Relaxed structures from a DFT study of SiBr3I adsorbed on Si-terminated C49-TiSi2(021) (axes a < c < b)

They can include metastable forms and reference structures, such as a clean host or a free molecule. Learned potentials proposed many of the starting structures, and made any amorphous part.

A slab (Br3ISi61Ti30), relaxed in rev-vdW-DF2 with the first 50 atoms held:
95
Lattice="11.7086 0 0 -1.6479 11.592 0 0 0 27.5" pbc="T T F"
Si 1.822 2.099 6
Si 10.859 4.418 6
Si 8.188 6.736 6
Si 5.517 9.055 6
Si 2.845 11.373 6
Si 8.806 2.053 6.371
Si 6.135 4.371 6.371
Si 3.464 6.689 6.371
Si 0.793 9.008 6.371
Si 9.83 11.326 6.371
Ti 7.108 0.096 7.026
Ti 4.437 2.414 7.026
Ti 1.766 4.732 7.026
Ti -0.906 7.051 7.026
Ti 8.132 9.369 7.026
Ti 11.299 2.226 7.299
Ti 8.627 4.544 7.299
Ti 5.956 6.863 7.299
Ti 3.285 9.181 7.299
Ti 0.614 11.499 7.299
Si 9.6 0.269 7.954
Si 6.929 2.587 7.954
Si 4.258 4.906 7.954
Si 1.586 7.224 7.954
Si -1.085 9.543 7.954
Si 4.876 0.222 8.325
Si 2.205 2.541 8.325
Si -0.466 4.859 8.325
Si 8.571 7.177 8.325
Si 5.9 9.496 8.325
Si 0.732 0.844 9.162
Si 9.77 3.162 9.162
Si 7.098 5.481 9.162
Si 4.427 7.799 9.162
Si 1.756 10.117 9.162
Si 7.717 0.797 9.533
Si 5.045 3.115 9.533
Si 2.374 5.434 9.533
Si -0.297 7.752 9.533
Si 8.74 10.07 9.533
Ti 3.347 1.158 10.188
Ti 0.676 3.477 10.188
Ti 9.713 5.795 10.188
Ti 7.042 8.114 10.188
Ti 4.371 10.432 10.188
Ti 10.209 0.97 10.46
Ti 7.538 3.289 10.46
Ti 4.866 5.607 10.46
Ti 2.195 7.926 10.46
Ti -0.476 10.244 10.46
Si 5.843 1.335 11.136
Si 3.173 3.656 11.136
Si 9.539 8.293 11.136
Si 6.865 10.61 11.136
Si 0.506 5.98 11.163
Si 1.147 1.319 11.506
Si 10.168 3.621 11.504
Si 7.511 5.958 11.506
Si 4.833 8.272 11.511
Si 2.167 10.586 11.511
Si 8.702 1.932 12.324
Si 6.039 4.262 12.322
Si 3.354 6.575 12.319
Si 0.695 8.882 12.319
Si 9.736 11.215 12.322
Si 3.926 1.82 12.812
Si 1.266 4.141 12.842
Si 10.287 6.473 12.842
Si 7.615 8.78 12.812
Si 4.943 11.092 12.812
Ti 11.252 2.147 13.323
Ti 8.556 4.487 13.323
Ti 5.912 6.805 13.319
Ti 3.231 9.119 13.337
Ti 0.563 11.448 13.319
Ti 6.456 2.043 13.614
Ti 3.796 4.37 13.618
Ti 10.158 9.01 13.618
Ti 7.48 11.316 13.614
Ti 1.129 6.697 13.724
Si 11.036 4.621 14.268
Si 4.789 0.119 14.373
Si 2.141 2.428 14.378
Si 8.469 7.098 14.378
Si 5.81 9.394 14.372
Si 8.88 2.137 14.639
Si 6.218 4.463 14.639
Si 3.603 6.793 14.629
Si 0.876 9.16 14.629
Si 9.909 11.421 14.639
I 0.504 5.976 16.516
Br 4.082 7.336 17.873
Br 1.336 9.708 17.882
Si 1.854 7.531 18.225
Br 1.437 7.038 20.367

A slab (Br3ISi61Ti30), relaxed in rev-vdW-DF2 with the first 50 atoms held:
95
Lattice="11.7086 0 0 -1.6479 11.592 0 0 0 27.5" pbc="T T F"
Si 1.822 2.099 6
Si 10.859 4.418 6
Si 8.188 6.736 6
Si 5.517 9.055 6
Si 2.845 11.373 6
Si 8.806 2.053 6.371
Si 6.135 4.371 6.371
Si 3.464 6.689 6.371
Si 0.793 9.008 6.371
Si 9.83 11.326 6.371
Ti 7.108 0.096 7.026
Ti 4.437 2.414 7.026
Ti 1.766 4.732 7.026
Ti -0.906 7.051 7.026
Ti 8.132 9.369 7.026
Ti 11.299 2.226 7.299
Ti 8.627 4.544 7.299
Ti 5.956 6.863 7.299
Ti 3.285 9.181 7.299
Ti 0.614 11.499 7.299
Si 9.6 0.269 7.954
Si 6.929 2.587 7.954
Si 4.258 4.906 7.954
Si 1.586 7.224 7.954
Si -1.085 9.543 7.954
Si 4.876 0.222 8.325
Si 2.205 2.541 8.325
Si -0.466 4.859 8.325
Si 8.571 7.177 8.325
Si 5.9 9.496 8.325
Si 0.732 0.844 9.162
Si 9.77 3.162 9.162
Si 7.098 5.481 9.162
Si 4.427 7.799 9.162
Si 1.756 10.117 9.162
Si 7.717 0.797 9.533
Si 5.045 3.115 9.533
Si 2.374 5.434 9.533
Si -0.297 7.752 9.533
Si 8.74 10.07 9.533
Ti 3.347 1.158 10.188
Ti 0.676 3.477 10.188
Ti 9.713 5.795 10.188
Ti 7.042 8.114 10.188
Ti 4.371 10.432 10.188
Ti 10.209 0.97 10.46
Ti 7.538 3.289 10.46
Ti 4.866 5.607 10.46
Ti 2.195 7.926 10.46
Ti -0.476 10.244 10.46
Si 5.843 1.339 11.133
Si 3.172 3.656 11.136
Si 0.504 5.973 11.135
Si 9.538 8.293 11.137
Si 6.868 10.608 11.136
Si 1.148 1.323 11.517
Si 10.187 3.643 11.516
Si 7.515 5.959 11.514
Si 4.844 8.28 11.515
Si 2.173 10.599 11.516
Si 8.716 1.949 12.328
Si 6.044 4.266 12.327
Si 3.373 6.583 12.322
Si 0.704 8.904 12.328
Si 9.738 11.22 12.326
Si 3.925 1.826 12.81
Si 1.254 4.142 12.814
Si 10.298 6.461 12.806
Si 7.619 8.775 12.829
Si 4.946 11.107 12.801
Ti 11.251 2.171 13.339
Ti 8.581 4.492 13.338
Ti 5.905 6.805 13.331
Ti 3.241 9.129 13.336
Ti 0.566 11.445 13.339
Ti 6.46 2.051 13.613
Ti 3.791 4.366 13.616
Ti 1.122 6.685 13.614
Ti 10.158 9.003 13.616
Ti 7.482 11.322 13.612
Si 5.796 9.414 14.349
Si 4.792 0.132 14.365
Si 2.124 2.444 14.367
Si -0.547 4.766 14.368
Si 8.507 7.065 14.362
Si 8.886 2.147 14.644
Si 6.216 4.466 14.644
Si 3.547 6.779 14.639
Si 0.876 9.1 14.646
Si 9.906 11.416 14.643
I 7.261 8.282 17.703
Br 7.074 0.039 17.792
Br 3.458 8.612 17.872
Si 5.353 9.555 18.565
Br 5.369 9.584 20.78

A slab (Br3ISi61Ti30), relaxed in rev-vdW-DF2 with the first 50 atoms held:
95
Lattice="11.7086 0 0 -1.6479 11.592 0 0 0 27.5" pbc="T T F"
Si 1.822 2.099 6
Si 10.859 4.418 6
Si 8.188 6.736 6
Si 5.517 9.055 6
Si 2.845 11.373 6
Si 8.806 2.053 6.371
Si 6.135 4.371 6.371
Si 3.464 6.689 6.371
Si 0.793 9.008 6.371
Si 9.83 11.326 6.371
Ti 7.108 0.096 7.026
Ti 4.437 2.414 7.026
Ti 1.766 4.732 7.026
Ti -0.906 7.051 7.026
Ti 8.132 9.369 7.026
Ti 11.299 2.226 7.299
Ti 8.627 4.544 7.299
Ti 5.956 6.863 7.299
Ti 3.285 9.181 7.299
Ti 0.614 11.499 7.299
Si 9.6 0.269 7.954
Si 6.929 2.587 7.954
Si 4.258 4.906 7.954
Si 1.586 7.224 7.954
Si -1.085 9.543 7.954
Si 4.876 0.222 8.325
Si 2.205 2.541 8.325
Si -0.466 4.859 8.325
Si 8.571 7.177 8.325
Si 5.9 9.496 8.325
Si 0.732 0.844 9.162
Si 9.77 3.162 9.162
Si 7.098 5.481 9.162
Si 4.427 7.799 9.162
Si 1.756 10.117 9.162
Si 7.717 0.797 9.533
Si 5.045 3.115 9.533
Si 2.374 5.434 9.533
Si -0.297 7.752 9.533
Si 8.74 10.07 9.533
Ti 3.347 1.158 10.188
Ti 0.676 3.477 10.188
Ti 9.713 5.795 10.188
Ti 7.042 8.114 10.188
Ti 4.371 10.432 10.188
Ti 10.209 0.97 10.46
Ti 7.538 3.289 10.46
Ti 4.866 5.607 10.46
Ti 2.195 7.926 10.46
Ti -0.476 10.244 10.46
Si 5.843 1.339 11.135
Si 3.173 3.655 11.136
Si 0.503 5.973 11.134
Si 9.536 8.293 11.136
Si 6.868 10.61 11.137
Si 1.148 1.323 11.517
Si 10.188 3.642 11.516
Si 7.516 5.961 11.515
Si 4.842 8.278 11.514
Si 2.172 10.598 11.516
Si 8.716 1.95 12.328
Si 6.043 4.266 12.322
Si 3.373 6.584 12.327
Si 0.703 8.903 12.328
Si 9.738 11.22 12.326
Si 3.924 1.825 12.815
Si 1.255 4.142 12.81
Si 10.301 6.459 12.801
Si 7.615 8.778 12.83
Si 4.947 11.105 12.805
Ti 11.251 2.171 13.339
Ti 8.581 4.493 13.335
Ti 5.906 6.803 13.33
Ti 3.24 9.128 13.338
Ti 0.566 11.444 13.339
Ti 6.46 2.052 13.614
Ti 3.789 4.367 13.616
Ti 1.121 6.684 13.613
Ti 10.156 9.001 13.613
Ti 7.484 11.324 13.616
Si 8.505 7.062 14.35
Si 4.796 0.128 14.368
Si 2.12 2.446 14.367
Si -0.544 4.763 14.365
Si 5.796 9.417 14.362
Si 8.886 2.148 14.646
Si 6.212 4.465 14.639
Si 3.546 6.783 14.644
Si 0.874 9.099 14.644
Si 9.908 11.414 14.643
I 7.173 8.371 17.697
Br -0.988 6.962 17.798
Br 7.966 4.639 17.888
Si 8.669 6.639 18.571
Br 8.694 6.67 20.785

A slab (Br3ISi61Ti30), relaxed in rev-vdW-DF2 with the first 50 atoms held:
95
Lattice="11.7086 0 0 -1.6479 11.592 0 0 0 27.5" pbc="T T F"
Si 1.822 2.099 6
Si 10.859 4.418 6
Si 8.188 6.736 6
Si 5.517 9.055 6
Si 2.845 11.373 6
Si 8.806 2.053 6.371
Si 6.135 4.371 6.371
Si 3.464 6.689 6.371
Si 0.793 9.008 6.371
Si 9.83 11.326 6.371
Ti 7.108 0.096 7.026
Ti 4.437 2.414 7.026
Ti 1.766 4.732 7.026
Ti -0.906 7.051 7.026
Ti 8.132 9.369 7.026
Ti 11.299 2.226 7.299
Ti 8.627 4.544 7.299
Ti 5.956 6.863 7.299
Ti 3.285 9.181 7.299
Ti 0.614 11.499 7.299
Si 9.6 0.269 7.954
Si 6.929 2.587 7.954
Si 4.258 4.906 7.954
Si 1.586 7.224 7.954
Si -1.085 9.543 7.954
Si 4.876 0.222 8.325
Si 2.205 2.541 8.325
Si -0.466 4.859 8.325
Si 8.571 7.177 8.325
Si 5.9 9.496 8.325
Si 0.732 0.844 9.162
Si 9.77 3.162 9.162
Si 7.098 5.481 9.162
Si 4.427 7.799 9.162
Si 1.756 10.117 9.162
Si 7.717 0.797 9.533
Si 5.045 3.115 9.533
Si 2.374 5.434 9.533
Si -0.297 7.752 9.533
Si 8.74 10.07 9.533
Ti 3.347 1.158 10.188
Ti 0.676 3.477 10.188
Ti 9.713 5.795 10.188
Ti 7.042 8.114 10.188
Ti 4.371 10.432 10.188
Ti 10.209 0.97 10.46
Ti 7.538 3.289 10.46
Ti 4.866 5.607 10.46
Ti 2.195 7.926 10.46
Ti -0.476 10.244 10.46
Si 5.846 1.336 11.134
Si 3.172 3.656 11.134
Si 0.501 5.973 11.135
Si 9.538 8.293 11.133
Si 6.866 10.612 11.135
Si 1.15 1.324 11.516
Si 10.186 3.643 11.516
Si 7.515 5.961 11.516
Si 4.843 8.278 11.517
Si 2.172 10.597 11.517
Si 8.715 1.948 12.325
Si 6.046 4.267 12.328
Si 3.372 6.584 12.328
Si 0.702 8.903 12.328
Si 9.739 11.222 12.328
Si 3.931 1.824 12.804
Si 1.255 4.14 12.817
Si 10.288 6.466 12.809
Si 7.619 8.783 12.806
Si 4.948 11.097 12.814
Ti 11.249 2.17 13.334
Ti 8.581 4.488 13.336
Ti 5.91 6.807 13.34
Ti 3.236 9.125 13.34
Ti 0.565 11.448 13.34
Ti 6.462 2.047 13.614
Ti 3.79 4.366 13.614
Ti 1.117 6.684 13.616
Ti 10.154 9.004 13.613
Ti 7.484 11.322 13.614
Si -0.558 4.766 14.348
Si 4.792 0.129 14.367
Si 2.14 2.438 14.361
Si 8.484 7.093 14.363
Si 5.819 9.399 14.367
Si 8.886 2.143 14.643
Si 6.215 4.462 14.646
Si 3.545 6.78 14.644
Si 0.87 9.103 14.644
Si 9.908 11.417 14.646
Br 8.847 5.108 17.731
I 0.066 2.671 17.771
Br 0.482 6.467 17.956
Si 10.874 4.797 18.582
Br 10.737 4.769 20.791

A slab (Br3ISi61Ti30), relaxed in rev-vdW-DF2 with the first 50 atoms held:
95
Lattice="11.7086 0 0 -1.6479 11.592 0 0 0 27.5" pbc="T T F"
Si 1.822 2.099 6
Si 10.859 4.418 6
Si 8.188 6.736 6
Si 5.517 9.055 6
Si 2.845 11.373 6
Si 8.806 2.053 6.371
Si 6.135 4.371 6.371
Si 3.464 6.689 6.371
Si 0.793 9.008 6.371
Si 9.83 11.326 6.371
Ti 7.108 0.096 7.026
Ti 4.437 2.414 7.026
Ti 1.766 4.732 7.026
Ti -0.906 7.051 7.026
Ti 8.132 9.369 7.026
Ti 11.299 2.226 7.299
Ti 8.627 4.544 7.299
Ti 5.956 6.863 7.299
Ti 3.285 9.181 7.299
Ti 0.614 11.499 7.299
Si 9.6 0.269 7.954
Si 6.929 2.587 7.954
Si 4.258 4.906 7.954
Si 1.586 7.224 7.954
Si -1.085 9.543 7.954
Si 4.876 0.222 8.325
Si 2.205 2.541 8.325
Si -0.466 4.859 8.325
Si 8.571 7.177 8.325
Si 5.9 9.496 8.325
Si 0.732 0.844 9.162
Si 9.77 3.162 9.162
Si 7.098 5.481 9.162
Si 4.427 7.799 9.162
Si 1.756 10.117 9.162
Si 7.717 0.797 9.533
Si 5.045 3.115 9.533
Si 2.374 5.434 9.533
Si -0.297 7.752 9.533
Si 8.74 10.07 9.533
Ti 3.347 1.158 10.188
Ti 0.676 3.477 10.188
Ti 9.713 5.795 10.188
Ti 7.042 8.114 10.188
Ti 4.371 10.432 10.188
Ti 10.209 0.97 10.46
Ti 7.538 3.289 10.46
Ti 4.866 5.607 10.46
Ti 2.195 7.926 10.46
Ti -0.476 10.244 10.46
Si 5.842 1.338 11.136
Si 3.174 3.655 11.136
Si 0.499 5.976 11.133
Si 9.539 8.292 11.134
Si 6.869 10.61 11.134
Si 1.148 1.322 11.516
Si 10.187 3.641 11.517
Si 7.514 5.96 11.517
Si 4.843 8.279 11.517
Si 2.172 10.598 11.517
Si 8.716 1.947 12.328
Si 6.043 4.265 12.326
Si 3.372 6.586 12.328
Si 0.701 8.902 12.319
Si 9.739 11.22 12.326
Si 3.92 1.823 12.827
Si 1.251 4.149 12.803
Si 10.289 6.459 12.813
Si 7.621 8.777 12.81
Si 4.956 11.095 12.804
Ti 11.254 2.168 13.342
Ti 8.578 4.487 13.338
Ti 5.905 6.808 13.34
Ti 3.233 9.129 13.34
Ti 0.565 11.437 13.338
Ti 6.461 2.046 13.616
Ti 3.788 4.369 13.615
Ti 1.115 6.685 13.61
Ti 10.155 9.001 13.611
Ti 7.485 11.319 13.614
Si 4.815 0.119 14.357
Si 2.101 2.468 14.362
Si -0.549 4.764 14.368
Si 8.488 7.081 14.369
Si 5.824 9.397 14.364
Si 8.887 2.143 14.644
Si 6.214 4.462 14.643
Si 3.538 6.783 14.646
Si 0.864 9.089 14.636
Si 9.909 11.413 14.645
I 2.694 0.702 17.607
Br 3.743 9.604 17.711
Br 0.32 8.6 18.272
Si 1.813 10.204 18.635
Br 2.092 10.464 20.816
